Relaxed structures: P31c Si3N4(10-10) on Fd-3m Si(100)

2 cells of Si3N4(10-10) on 6 of Si(100), with [1-210] along [011]; the film is strained by +2.6% and −0.8% in the plane and −0.4% along its normal. The learned potential PET-MAD placed the film on the substrate, for up to three pairs of terminations. DFT then relaxed up to 6 Å on each side of the interface, with the rest of the substrate held and the rest of the film rigid, and the same atoms of each slab alone.

The interface (12 H, 96 N and 174 Si atoms), relaxed in r2SCAN+rVV10:
282
Lattice="7.6806 0 0 0 11.5209 0 0 0 56" pbc="T T F"
H 1.923 1.66 6.533
H 5.763 1.66 6.533
H 1.923 5.5 6.533
H 5.763 5.5 6.533
H 1.923 9.34 6.533
H 5.763 9.34 6.533
H 1.915 3.691 7.683
H 5.755 3.691 7.683
H 1.915 7.531 7.683
H 5.755 7.531 7.683
H 1.915 11.371 7.683
H 5.755 11.371 7.683
Si 1.92 2.223 7.907
Si 5.76 2.223 7.907
Si 1.92 6.063 7.907
Si 5.76 6.063 7.907
Si 1.92 9.904 7.907
Si 5.76 9.904 7.907
Si 3.839 1.896 9.198
Si 7.679 1.896 9.198
Si 3.839 5.736 9.198
Si 7.679 5.736 9.198
Si 3.839 9.576 9.198
Si 7.679 9.576 9.198
Si 0 3.818 10.555
Si 3.841 3.818 10.555
Si 0 7.658 10.555
Si 3.841 7.658 10.555
Si 0 11.498 10.555
Si 3.841 11.498 10.555
Si 1.92 0.002 11.911
Si 5.76 0.002 11.911
Si 1.92 3.842 11.911
Si 5.76 3.842 11.911
Si 1.92 7.683 11.911
Si 5.76 7.683 11.911
Si 1.92 1.92 13.265
Si 5.76 1.92 13.265
Si 1.92 5.76 13.265
Si 5.76 5.76 13.265
Si 1.92 9.601 13.265
Si 5.76 9.601 13.265
Si 0 1.92 14.623
Si 3.84 1.92 14.623
Si 0 5.76 14.623
Si 3.84 5.76 14.623
Si 0 9.601 14.623
Si 3.84 9.601 14.623
Si 0 0 15.981
Si 3.84 0 15.981
Si 0 3.84 15.981
Si 3.84 3.84 15.981
Si 0 7.681 15.981
Si 3.84 7.681 15.981
Si 1.92 0 17.338
Si 5.76 0 17.338
Si 1.92 3.84 17.338
Si 5.76 3.84 17.338
Si 1.92 7.681 17.338
Si 5.76 7.681 17.338
Si 1.92 1.92 18.696
Si 5.76 1.92 18.696
Si 1.92 5.76 18.696
Si 5.76 5.76 18.696
Si 1.92 9.601 18.696
Si 5.76 9.601 18.696
Si 0 1.92 20.054
Si 3.84 1.92 20.054
Si 0 5.76 20.054
Si 3.84 5.76 20.054
Si 0 9.601 20.054
Si 3.84 9.601 20.054
Si 0 0 21.412
Si 3.84 0 21.412
Si 0 3.84 21.412
Si 3.84 3.84 21.412
Si 0 7.681 21.412
Si 3.84 7.681 21.412
Si 1.92 0 22.77
Si 5.76 0 22.77
Si 1.92 3.84 22.77
Si 5.76 3.84 22.77
Si 1.92 7.681 22.77
Si 5.76 7.681 22.77
Si 1.92 1.92 24.127
Si 5.76 1.92 24.127
Si 1.92 5.76 24.127
Si 5.76 5.76 24.127
Si 1.92 9.601 24.127
Si 5.76 9.601 24.127
Si 3.822 1.908 25.421
Si 7.678 1.916 25.519
Si 0.014 5.795 25.511
Si 3.855 5.839 25.467
Si 7.679 9.54 25.535
Si 3.828 9.575 25.498
Si 3.874 3.862 26.668
Si 3.673 0.003 26.785
Si 0.011 3.874 26.854
Si 7.615 11.481 26.869
Si 0.087 7.647 27.011
Si 3.9 7.701 26.951
Si 2.027 3.754 28.044
Si 5.587 0.15 28.083
Si 5.697 3.852 28.127
Si 1.793 11.52 28.336
Si 2.062 7.601 28.495
Si 5.866 7.689 28.467
Si 2.509 1.972 29.462
Si 5.828 1.977 29.466
Si 2.791 5.474 29.455
Si 5.094 5.589 29.541
Si 2.811 9.613 29.625
Si 5.024 10.104 29.607
Si 0.354 2.083 30.213
Si 7.023 7.804 30.463
Si 0.861 10.697 30.689
N 7.466 9.413 30.991
N 7.573 3.617 31.057
N 2.477 4.899 31.122
N 5.301 2.187 31.209
N 0.318 0.669 31.313
Si 0.816 4.964 31.344
N 5.277 5.196 31.334
N 0.219 6.556 31.331
N 2.38 10.147 31.263
N 5.145 10.806 31.343
N 5.517 7.959 31.479
Si 5.995 3.669 31.777
Si 6.044 9.509 31.976
Si 5.067 0.799 32.215
Si 5.144 6.586 32.38
Si 2.878 4.972 32.812
Si 2.777 10.652 32.864
Si 0.282 0.787 33.007
N 3.528 0.724 33.081
Si 0.266 6.691 33.052
N 3.59 6.515 33.188
N 1.097 5.08 33.263
N 6.309 0.818 33.496
N 1.085 2.238 33.532
N 6.321 3.712 33.498
N 6.361 6.561 33.619
N 1.133 8.04 33.597
N 6.403 9.524 33.638
N 1.173 10.903 33.56
N 3.541 3.61 33.699
N 3.584 9.362 33.775
Si 2.752 2.024 33.993
Si 0.275 3.677 34.053
Si 2.798 7.82 34.059
Si 0.356 9.517 34.143
Si 5.034 3.722 34.629
Si 5.061 9.496 34.689
Si 6.001 0.844 35.189
Si 5.998 6.598 35.264
N 5.111 2.275 35.608
N 5.116 5.138 35.642
N 2.514 1.775 35.714
N 2.515 7.5 35.743
N 5.125 8.037 35.653
N 5.118 10.924 35.652
N 0.357 3.648 35.797
N 0.368 9.387 35.864
N 7.495 0.743 36.134
N 7.495 6.503 36.134
Si 0.931 2.064 36.393
Si 0.931 7.825 36.393
Si 3.848 2.063 36.793
Si 3.848 7.824 36.793
Si 0.008 4.944 36.932
Si 0.008 10.705 36.932
Si 4.77 4.945 37.331
Si 4.77 10.706 37.331
N 3.652 3.624 37.587
N 3.652 9.385 37.587
N 4.185 0.748 37.895
N 4.185 6.508 37.895
N 6.347 4.619 37.974
N 6.347 10.38 37.974
N 1.298 2.272 38.083
N 1.281 5.154 38.1
N 1.298 8.032 38.083
N 1.281 10.914 38.1
Si 2.177 3.727 38.506
Si 2.177 9.488 38.506
Si 1.2 0.849 39.069
Si 1.2 6.61 39.069
Si 4.124 0.858 39.633
Si 4.124 6.618 39.633
Si 6.569 4.942 39.662
Si 6.569 10.703 39.662
N 7.351 0.743 39.894
N 7.351 6.503 39.894
N 2.5 0.853 40.202
N 4.923 2.277 40.219
N 2.497 3.735 40.2
N 4.922 5.155 40.183
N 2.5 6.614 40.202
N 4.923 8.037 40.219
N 2.497 9.495 40.2
N 4.922 10.916 40.183
N 7.349 3.623 40.507
N 7.349 9.384 40.507
Si 6.57 2.061 40.738
Si 6.57 7.822 40.738
Si 4.121 3.738 40.768
Si 4.121 9.498 40.768
Si 1.198 3.731 41.333
Si 1.198 9.492 41.333
Si 2.176 0.848 41.895
Si 2.176 6.609 41.895
N 1.28 2.275 42.301
N 1.294 5.155 42.317
N 1.28 8.036 42.301
N 1.294 10.915 42.317
N 6.346 1.741 42.425
N 6.346 7.501 42.425
N 4.183 3.626 42.507
N 4.183 9.387 42.507
N 3.654 0.743 42.81
N 3.654 6.503 42.81
Si 4.771 2.064 43.07
Si 4.771 7.825 43.07
Si 0.008 2.063 43.469
Si 0.008 7.824 43.469
Si 3.848 4.944 43.608
Si 3.848 10.705 43.608
Si 0.93 4.945 44.007
Si 0.93 10.706 44.007
N 7.493 3.624 44.264
N 7.493 9.385 44.264
N 0.344 0.748 44.571
N 0.344 6.508 44.571
N 2.506 4.619 44.651
N 5.127 5.157 44.726
N 2.506 10.38 44.651
N 5.127 10.918 44.726
N 5.114 2.262 44.753
N 5.114 8.022 44.753
Si 5.988 3.724 45.135
Si 5.988 9.484 45.135
Si 5.028 0.823 45.723
Si 5.028 6.583 45.723
Si 0.275 0.808 46.297
Si 0.275 6.568 46.297
Si 2.749 4.911 46.383
Si 2.749 10.672 46.383
N 3.588 0.68 46.685
N 3.588 6.44 46.685
N 6.33 0.781 46.817
N 6.306 3.746 46.799
N 1.069 5.102 46.821
N 6.33 6.541 46.817
N 6.306 9.506 46.799
N 1.069 10.863 46.821
N 0.942 2.144 47.141
N 0.942 7.904 47.141
N 3.481 3.638 47.299
Si 0.248 3.683 47.279
Si 0.248 9.443 47.279
N 3.481 9.399 47.299
Si 3.329 1.923 47.977
Si 5.047 3.727 47.983
Si 3.329 7.684 47.977
Si 5.047 9.488 47.983
Si 5.888 0.881 48.476
Si 5.888 6.641 48.476
N 4.937 2.199 48.712
N 4.937 7.959 48.712
Si 0.958 1.906 48.967
Si 0.958 7.667 48.967
N 0.276 3.565 49.103
N 5.494 5.011 49.073
N 0.276 9.326 49.103
N 5.494 10.772 49.073
N 2.458 1.471 49.31
N 2.458 7.231 49.31
N 7.388 0.804 49.429
N 7.388 6.565 49.429
Si 7.119 4.91 49.538
Si 7.119 10.67 49.538

The strained slab of P31c Si3N4(10-10) alone (96 N and 72 Si atoms), relaxed in r2SCAN+rVV10:
168
Lattice="7.6806 0 0 0 11.5209 0 0 0 32" pbc="T T F"
Si 7.078 2.077 6.632
Si 7.078 7.838 6.632
N 7.347 3.729 6.759
N 7.347 9.489 6.759
N 2.413 4.414 6.867
N 2.413 10.175 6.867
N 0.228 0.734 7.079
N 5.454 2.179 7.116
N 0.228 6.495 7.079
N 5.454 7.94 7.116
Si 0.907 4.842 7.223
Si 0.907 10.602 7.223
N 4.889 5.123 7.476
N 4.889 10.884 7.476
Si 5.848 3.804 7.709
Si 5.848 9.565 7.708
Si 5.001 0.895 8.198
Si 3.28 4.853 8.208
Si 5.001 6.656 8.198
Si 3.28 10.614 8.208
N 3.434 0.806 8.886
Si 0.191 0.859 8.899
Si 0.191 6.62 8.899
N 3.434 6.566 8.886
N 0.886 5.072 9.042
N 0.886 10.832 9.042
N 6.251 0.907 9.396
N 1.016 2.272 9.365
N 6.279 3.704 9.376
N 6.251 6.668 9.396
N 1.016 8.032 9.365
N 6.279 9.464 9.376
N 3.542 3.603 9.488
N 3.542 9.363 9.488
Si 2.695 2.082 9.792
Si 2.695 7.843 9.792
Si 0.224 3.733 9.895
Si 0.224 9.493 9.895
Si 4.973 3.742 10.467
Si 4.973 9.503 10.467
Si 5.928 0.881 11.059
Si 5.928 6.641 11.059
N 5.056 5.179 11.448
N 5.056 10.94 11.448
N 2.454 1.81 11.516
N 5.071 2.316 11.472
N 2.454 7.571 11.516
N 5.071 8.077 11.472
N 0.31 3.68 11.626
N 0.31 9.441 11.626
N 7.435 0.777 11.935
N 7.435 6.537 11.935
Si 0.871 2.098 12.195
Si 0.871 7.859 12.195
Si 3.788 2.097 12.594
Si 3.788 7.857 12.594
Si 7.629 4.978 12.733
Si 7.629 10.739 12.733
Si 4.711 4.979 13.133
Si 4.711 10.739 13.133
N 3.593 3.658 13.389
N 3.593 9.419 13.389
N 4.125 0.781 13.696
N 4.125 6.542 13.696
N 6.287 4.653 13.776
N 6.287 10.414 13.776
N 1.238 2.306 13.884
N 1.222 5.188 13.901
N 1.238 8.066 13.884
N 1.222 10.948 13.901
Si 2.117 3.761 14.308
Si 2.117 9.522 14.308
Si 1.141 0.883 14.871
Si 1.141 6.644 14.871
Si 4.065 0.891 15.435
Si 4.065 6.652 15.435
Si 6.509 4.976 15.463
Si 6.509 10.736 15.463
N 7.292 0.777 15.695
N 7.292 6.537 15.695
N 2.44 0.887 16.004
N 4.864 2.311 16.021
N 2.437 3.768 16.002
N 4.862 5.189 15.984
N 2.44 6.648 16.004
N 4.864 8.071 16.021
N 2.437 9.529 16.002
N 4.862 10.95 15.984
N 7.289 3.657 16.309
N 7.289 9.418 16.309
Si 6.51 2.095 16.54
Si 6.51 7.856 16.54
Si 4.061 3.772 16.57
Si 4.061 9.532 16.57
Si 1.138 3.765 17.134
Si 1.138 9.525 17.134
Si 2.116 0.882 17.696
Si 2.116 6.643 17.696
N 1.22 2.309 18.103
N 1.235 5.189 18.119
N 1.22 8.069 18.103
N 1.235 10.949 18.119
N 6.286 1.774 18.227
N 6.286 7.535 18.227
N 4.123 3.66 18.308
N 4.123 9.421 18.308
N 3.595 0.777 18.612
N 3.595 6.537 18.612
Si 4.711 2.098 18.871
Si 4.711 7.859 18.871
Si 7.629 2.097 19.271
Si 7.629 7.857 19.271
Si 3.789 4.978 19.41
Si 3.789 10.739 19.41
Si 0.87 4.979 19.809
Si 0.87 10.739 19.809
N 7.433 3.658 20.065
N 7.433 9.419 20.065
N 0.285 0.781 20.373
N 0.285 6.542 20.373
N 2.446 4.653 20.452
N 5.067 5.191 20.527
N 2.446 10.414 20.452
N 5.067 10.952 20.527
N 5.054 2.296 20.554
N 5.054 8.056 20.554
Si 5.928 3.758 20.936
Si 5.928 9.518 20.936
Si 4.968 0.857 21.525
Si 4.968 6.617 21.525
Si 0.215 0.842 22.099
Si 0.215 6.602 22.099
Si 2.69 4.945 22.184
Si 2.69 10.706 22.184
N 3.528 0.714 22.487
N 3.528 6.474 22.487
N 6.271 0.815 22.619
N 6.247 3.78 22.601
N 1.009 5.136 22.623
N 6.271 6.575 22.619
N 6.247 9.54 22.601
N 1.009 10.897 22.623
N 0.882 2.178 22.942
N 0.882 7.938 22.942
Si 0.188 3.717 23.08
N 3.422 3.672 23.101
N 3.422 9.432 23.101
Si 0.188 9.477 23.08
Si 3.269 1.957 23.778
Si 4.988 3.761 23.785
Si 3.269 7.718 23.778
Si 4.988 9.522 23.785
Si 5.828 0.915 24.277
Si 5.828 6.675 24.277
N 4.877 2.233 24.514
N 4.877 7.993 24.514
Si 0.898 1.94 24.768
Si 0.898 7.7 24.768
N 0.216 3.599 24.905
N 5.434 5.045 24.875
N 0.216 9.36 24.905
N 5.434 10.806 24.875
N 2.398 1.505 25.112
N 2.398 7.265 25.112
N 7.328 0.838 25.231
N 7.328 6.599 25.231
Si 7.059 4.943 25.339
Si 7.059 10.704 25.339

The interface (12 H, 96 N and 174 Si atoms), relaxed in r2SCAN+rVV10:
282
Lattice="7.6806 0 0 0 11.5209 0 0 0 57.6" pbc="T T F"
H 1.923 1.66 6.622
H 5.763 1.66 6.622
H 1.923 5.5 6.622
H 5.763 5.5 6.622
H 1.923 9.34 6.622
H 5.763 9.34 6.622
H 1.915 3.691 7.772
H 5.755 3.691 7.772
H 1.915 7.531 7.772
H 5.755 7.531 7.772
H 1.915 11.371 7.772
H 5.755 11.371 7.772
Si 1.92 2.223 7.995
Si 5.76 2.223 7.995
Si 1.92 6.063 7.995
Si 5.76 6.063 7.995
Si 1.92 9.904 7.995
Si 5.76 9.904 7.995
Si 3.839 1.896 9.287
Si 7.679 1.896 9.287
Si 3.839 5.736 9.287
Si 7.679 5.736 9.287
Si 3.839 9.576 9.287
Si 7.679 9.576 9.287
Si 0 3.818 10.643
Si 3.841 3.818 10.643
Si 0 7.658 10.643
Si 3.841 7.658 10.643
Si 0 11.498 10.643
Si 3.841 11.498 10.643
Si 1.92 0.002 11.999
Si 5.76 0.002 11.999
Si 1.92 3.842 11.999
Si 5.76 3.842 11.999
Si 1.92 7.683 11.999
Si 5.76 7.683 11.999
Si 1.92 1.92 13.354
Si 5.76 1.92 13.354
Si 1.92 5.76 13.354
Si 5.76 5.76 13.354
Si 1.92 9.601 13.354
Si 5.76 9.601 13.354
Si 0 1.92 14.711
Si 3.84 1.92 14.711
Si 0 5.76 14.711
Si 3.84 5.76 14.711
Si 0 9.601 14.711
Si 3.84 9.601 14.711
Si 0 0 16.069
Si 3.84 0 16.069
Si 0 3.84 16.069
Si 3.84 3.84 16.069
Si 0 7.681 16.069
Si 3.84 7.681 16.069
Si 1.92 0 17.427
Si 5.76 0 17.427
Si 1.92 3.84 17.427
Si 5.76 3.84 17.427
Si 1.92 7.681 17.427
Si 5.76 7.681 17.427
Si 1.92 1.92 18.785
Si 5.76 1.92 18.785
Si 1.92 5.76 18.785
Si 5.76 5.76 18.785
Si 1.92 9.601 18.785
Si 5.76 9.601 18.785
Si 0 1.92 20.143
Si 3.84 1.92 20.143
Si 0 5.76 20.143
Si 3.84 5.76 20.143
Si 0 9.601 20.143
Si 3.84 9.601 20.143
Si 0 0 21.5
Si 3.84 0 21.5
Si 0 3.84 21.5
Si 3.84 3.84 21.5
Si 0 7.681 21.5
Si 3.84 7.681 21.5
Si 1.92 0 22.858
Si 5.76 0 22.858
Si 1.92 3.84 22.858
Si 5.76 3.84 22.858
Si 1.92 7.681 22.858
Si 5.76 7.681 22.858
Si 1.92 1.92 24.216
Si 5.76 1.92 24.216
Si 1.92 5.76 24.216
Si 5.76 5.76 24.216
Si 1.92 9.601 24.216
Si 5.76 9.601 24.216
Si 3.842 5.703 25.526
Si 7.67 5.85 25.518
Si 0.01 9.622 25.537
Si 3.849 1.903 25.641
Si 7.676 1.89 25.602
Si 3.833 9.584 25.648
Si 7.643 3.934 26.785
Si 3.812 7.547 26.906
Si 0.011 7.751 26.912
Si 3.816 3.877 26.981
Si 0.001 11.434 26.997
Si 3.893 11.511 27.08
Si 5.799 3.937 28.242
Si 1.812 4.044 28.214
Si 5.746 7.59 28.213
Si 1.911 7.55 28.307
Si 1.916 0.04 28.4
Si 5.827 11.41 28.521
Si 6.496 2.02 29.335
Si 1.165 2.113 29.266
Si 2.351 9.516 29.494
Si 6.473 5.764 29.573
Si 1.199 5.745 29.811
Si 5.339 9.308 29.789
N 3.869 1.108 30.75
N 1.409 2.602 30.937
N 3.837 7.066 30.903
N 1.604 8.956 31.022
N 6.398 2.281 31.107
N 6.267 8.523 31.139
Si 5.454 6.879 31.368
Si 2.556 1.585 31.642
Si 3.045 8.296 31.614
Si 5.169 1.33 31.68
Si 0.128 8.647 31.941
Si 0.118 2.65 32.056
Si 1.165 5.581 32.373
Si 1.24 11.466 32.719
N 0.29 7.075 32.838
N 0.207 4.147 32.929
N 0.233 10.001 33.017
N 5.364 6.46 33.065
N 5.28 0.697 33.226
N 0.242 1.309 33.176
N 3.066 2.378 33.222
N 3.193 8.312 33.299
N 2.624 5.391 33.393
Si 3.784 6.686 33.741
N 2.621 11.152 33.761
Si 3.711 0.938 33.962
Si 6.725 6.799 34.087
Si 2.769 3.82 34.232
Si 6.651 1.045 34.26
Si 2.804 9.583 34.42
Si 7.563 3.935 34.662
Si 7.557 9.678 34.69
N 6.46 8.333 34.924
N 6.429 2.621 34.993
N 1.442 3.587 35.33
N 7.004 5.492 35.251
N 6.959 11.212 35.306
N 4.039 4.062 35.443
N 4.128 6.91 35.443
N 1.421 9.273 35.38
N 4.13 1.196 35.579
N 4.082 9.792 35.557
Si 4.968 2.685 35.914
Si 5.003 8.371 35.888
Si 3.993 5.511 36.444
Si 4.003 11.261 36.499
Si 6.923 5.532 37.024
Si 6.923 11.292 37.024
Si 1.687 3.856 37.053
Si 1.687 9.616 37.053
N 2.469 5.417 37.285
N 2.469 11.178 37.285
N 0.041 1.19 37.611
N 5.295 2.648 37.591
N 0.04 4.069 37.574
N 5.299 5.528 37.593
N 0.041 6.951 37.611
N 5.295 8.409 37.591
N 0.04 9.829 37.574
N 5.299 11.288 37.593
N 2.467 2.537 37.899
N 2.467 8.298 37.899
Si 1.688 0.975 38.13
Si 1.688 6.736 38.13
Si 6.919 2.652 38.16
Si 6.919 8.412 38.16
Si 3.997 2.645 38.724
Si 3.997 8.405 38.724
Si 4.975 5.522 39.286
Si 4.975 11.283 39.286
N 4.078 1.189 39.693
N 4.093 4.068 39.708
N 4.078 6.95 39.693
N 4.093 9.829 39.708
N 1.464 0.654 39.816
N 1.464 6.415 39.816
N 6.982 2.54 39.898
N 6.982 8.301 39.898
N 6.453 5.417 40.202
N 6.453 11.177 40.202
Si 7.569 0.978 40.461
Si 7.569 6.739 40.461
Si 2.806 0.977 40.86
Si 2.806 6.737 40.86
Si 6.647 3.858 41
Si 6.647 9.619 41
Si 3.729 3.859 41.399
Si 3.729 9.62 41.399
N 2.611 2.538 41.655
N 2.611 8.299 41.655
N 5.305 3.533 42.042
N 3.143 5.422 41.962
N 5.305 9.293 42.042
N 3.143 11.182 41.962
N 0.256 1.186 42.151
N 0.24 4.067 42.167
N 0.256 6.946 42.151
N 0.24 9.828 42.167
Si 1.135 2.641 42.574
Si 1.135 8.402 42.574
Si 0.159 5.523 43.137
Si 0.159 11.284 43.137
Si 5.527 3.856 43.73
Si 3.083 5.532 43.701
Si 5.527 9.616 43.73
Si 3.083 11.292 43.701
N 6.31 5.417 43.961
N 6.31 11.178 43.961
N 3.882 1.19 44.287
N 1.455 2.648 44.268
N 3.881 4.069 44.251
N 1.458 5.528 44.27
N 3.882 6.951 44.287
N 1.455 8.409 44.268
N 3.881 9.829 44.251
N 1.458 11.288 44.27
N 6.307 2.537 44.575
N 6.307 8.298 44.575
Si 5.528 0.975 44.806
Si 3.079 2.652 44.836
Si 5.528 6.736 44.806
Si 3.079 8.412 44.836
Si 0.156 2.645 45.401
Si 0.156 8.405 45.401
Si 1.14 5.502 45.955
Si 1.14 11.262 45.955
N 0.239 1.17 46.348
N 0.239 6.93 46.348
N 0.267 4.046 46.394
N 0.267 9.806 46.394
N 5.282 0.67 46.493
N 5.282 6.431 46.493
N 3.128 2.567 46.583
N 3.128 8.327 46.583
N 2.61 5.403 46.874
N 2.61 11.163 46.874
Si 3.683 0.979 47.11
Si 3.683 6.74 47.11
Si 6.66 0.926 47.503
Si 6.66 6.686 47.503
Si 2.839 3.887 47.742
Si 2.839 9.648 47.742
Si 7.61 3.85 48.085
Si 7.61 9.61 48.085
N 6.498 2.493 48.336
N 6.498 8.254 48.336
N 7.001 5.404 48.588
N 7.001 11.164 48.588
N 3.973 1.248 48.778
N 1.486 3.593 48.784
N 3.973 7.008 48.778
N 1.486 9.353 48.784
Si 4.938 2.623 48.947
N 4.201 4.118 48.86
Si 4.938 8.383 48.947
N 4.201 9.878 48.86
Si 4.034 5.687 49.988
Si 4.034 11.447 49.988
Si 6.7 5.38 50.323
Si 6.7 11.141 50.323
Si 1.47 4.376 50.35
Si 1.47 10.136 50.35
N 5.389 0.406 50.839
N 2.615 5.416 50.766
N 5.389 6.167 50.839
N 2.615 11.176 50.766
N 7.642 4.244 50.998
N 7.642 10.005 50.998

The strained slab of P31c Si3N4(10-10) alone (96 N and 72 Si atoms), relaxed in r2SCAN+rVV10:
168
Lattice="7.6806 0 0 0 11.5209 0 0 0 33.6" pbc="T T F"
N 3.818 1.841 6.671
N 3.824 7.601 6.672
N 6.606 2.475 6.84
N 6.617 8.224 6.835
N 1.567 3.801 7.261
N 1.571 9.56 7.262
Si 5.316 1.664 7.369
Si 5.323 7.421 7.367
Si 2.908 2.838 7.555
Si 2.912 8.596 7.556
Si 0.173 2.753 7.872
Si 0.178 8.51 7.873
Si 1.159 5.207 8.5
Si 1.157 10.967 8.5
N 0.403 1.074 8.753
N 0.407 6.834 8.757
N 5.296 0.81 8.898
N 5.3 6.568 8.897
N 7.668 4.048 9.043
N 7.667 9.806 9.042
N 3.116 2.528 9.233
N 3.118 8.288 9.233
N 2.669 5.326 9.395
N 2.666 11.087 9.397
Si 3.729 0.942 9.68
Si 3.733 6.702 9.678
Si 6.729 0.933 9.952
Si 6.731 6.693 9.954
Si 2.812 3.829 10.316
Si 2.811 9.589 10.317
Si 7.497 3.829 10.698
Si 7.497 9.589 10.698
N 6.474 2.439 10.903
N 6.474 8.199 10.903
N 6.936 5.422 11.192
N 6.935 11.182 11.191
N 1.432 3.558 11.297
N 1.431 9.317 11.298
N 4.103 1.117 11.367
N 4.09 4.01 11.45
N 4.104 6.878 11.366
N 4.09 9.77 11.449
Si 4.995 2.56 11.808
Si 4.995 8.321 11.808
Si 4.006 5.487 12.386
Si 4.006 11.247 12.386
Si 6.922 5.526 12.943
Si 6.922 11.286 12.943
Si 1.686 3.85 12.971
Si 1.686 9.611 12.971
N 2.469 5.411 13.203
N 2.469 11.172 13.203
N 0.041 1.185 13.529
N 5.295 2.643 13.509
N 0.04 4.063 13.492
N 5.298 5.522 13.511
N 0.041 6.945 13.529
N 5.295 8.403 13.509
N 0.04 9.824 13.492
N 5.298 11.282 13.511
N 2.467 2.531 13.817
N 2.467 8.292 13.817
Si 1.687 0.969 14.048
Si 1.687 6.73 14.048
Si 6.919 2.646 14.078
Si 6.919 8.406 14.078
Si 3.996 2.639 14.642
Si 3.996 8.399 14.642
Si 4.974 5.517 15.204
Si 4.974 11.277 15.204
N 4.078 1.183 15.61
N 4.093 4.063 15.626
N 4.078 6.944 15.61
N 4.093 9.823 15.626
N 1.464 0.649 15.735
N 1.464 6.409 15.735
N 6.981 2.534 15.816
N 6.981 8.295 15.816
N 6.453 5.411 16.12
N 6.453 11.171 16.12
Si 7.569 0.972 16.379
Si 7.569 6.733 16.379
Si 2.806 0.971 16.778
Si 2.806 6.732 16.778
Si 6.647 3.852 16.918
Si 6.647 9.613 16.918
Si 3.728 3.853 17.317
Si 3.728 9.614 17.317
N 2.61 2.532 17.573
N 2.61 8.293 17.573
N 3.143 5.416 17.881
N 3.143 11.176 17.881
N 5.304 3.527 17.96
N 5.304 9.288 17.96
N 0.256 1.18 18.069
N 0.239 4.062 18.086
N 0.256 6.94 18.069
N 0.239 9.822 18.086
Si 1.135 2.635 18.492
Si 1.135 8.396 18.492
Si 0.158 5.518 19.055
Si 0.158 11.278 19.055
Si 5.527 3.85 19.648
Si 3.082 5.526 19.619
Si 5.527 9.611 19.648
Si 3.082 11.286 19.619
N 6.309 5.411 19.88
N 6.309 11.172 19.88
N 3.881 1.185 20.205
N 1.455 2.643 20.186
N 3.88 4.063 20.169
N 1.458 5.522 20.188
N 3.881 6.945 20.205
N 1.455 8.403 20.186
N 3.88 9.824 20.169
N 1.458 11.282 20.188
N 6.307 2.531 20.493
N 6.307 8.292 20.493
Si 5.527 0.969 20.724
Si 5.527 6.73 20.724
Si 3.079 2.646 20.754
Si 3.079 8.406 20.754
Si 0.156 2.639 21.319
Si 0.156 8.399 21.319
Si 1.14 5.496 21.873
Si 1.14 11.256 21.873
N 0.238 1.164 22.266
N 0.266 4.04 22.312
N 0.238 6.925 22.266
N 0.266 9.801 22.312
N 5.282 0.665 22.411
N 5.282 6.425 22.411
N 3.127 2.561 22.501
N 3.127 8.322 22.501
N 2.609 5.397 22.792
N 2.609 11.158 22.792
Si 3.682 0.973 23.028
Si 3.682 6.734 23.028
Si 6.66 0.92 23.421
Si 6.66 6.681 23.421
Si 2.838 3.882 23.66
Si 2.838 9.642 23.66
Si 7.61 3.844 24.003
Si 7.61 9.604 24.003
N 6.498 2.487 24.254
N 6.498 8.248 24.254
N 7 5.398 24.506
N 7 11.158 24.506
N 3.973 1.242 24.696
N 1.486 3.587 24.702
N 3.973 7.003 24.696
N 1.486 9.348 24.702
N 4.201 4.112 24.778
N 4.201 9.872 24.778
Si 4.938 2.617 24.865
Si 4.938 8.377 24.865
Si 4.033 5.681 25.906
Si 4.033 11.441 25.906
Si 6.7 5.375 26.241
Si 6.7 11.135 26.241
Si 1.47 4.37 26.268
Si 1.47 10.13 26.268
N 2.615 5.41 26.684
N 2.615 11.171 26.684
N 5.389 0.4 26.757
N 5.389 6.161 26.757
N 7.641 4.239 26.916
N 7.641 9.999 26.916
